Tetragonal MgVPCl from first principles

MgVPCl was modelled from MgVPBr (P4/mmm; itself a randomly generated crystal) by replacing Br by Cl.

Structure relaxed by PBE in the program Quantum ESPRESSO. Relaxed separately: the machine-learned potential PET-OMat-S.

Computing times, on virtual CPUs of a shared server
Method | k-points | One run
PBE (Quantum ESPRESSO) | 10×10×10 | 2.5 min on 16 CPUs
PET-OMat-S | n/a | under 1 s on 1 CPU
One run is the wall time to compute the 8-atom cell from scratch, at fixed geometry with those k-points, plus any analysis of its bands, orbitals and charges, which differs between methods.

The density of states is a broadened average over interpolated bands, and can be 20% or more from the value at the Fermi level itself. The orbitals' densities at the program's own Fermi level add up to more than the PBE density of states. Two such values in three are over 10% too low, and some by half. The formation energy's elemental references include orthorhombic P. Bulk MgVPCl was computed with one antiparallel order, which can lower its symmetry. At its relaxed geometry under PBE, the parallel order ends about 55 meV per magnetic atom higher, and no other order was tried.

Formation energy (eV/atom): PBE gives −0.471, PET-OMat-S gives −0.512
Volume per atom (Å³): PBE gives 17.75, PET-OMat-S gives 17.83
Bulk modulus (GPa): PET-OMat-S gives 69
Density of states within 0.4 eV of E_F (states/eV per atom): PBE gives 0.68

It has no band gap in PBE, and the states at the Fermi level are mainly V d.

At 0 K, PET-OMat-S finds no imaginary vibration in a supercell of 64 atoms.

The crystal is tetragonal (P4/mmm). Its 8-atom cell in POSCAR format:
MgVPCl
1.0
0 3.7252 5.1151
0 -3.7252 5.1151
3.7252 0 -5.1151
Mg P V Cl
2 2 2 2
Direct
0.75 0.25 0.5
0.25 0.75 0.5
0.25 0.25 0
0.75 0.75 0
0 0 0
0.5 0.5 0
0.5 0 0.5
0 0.5 0.5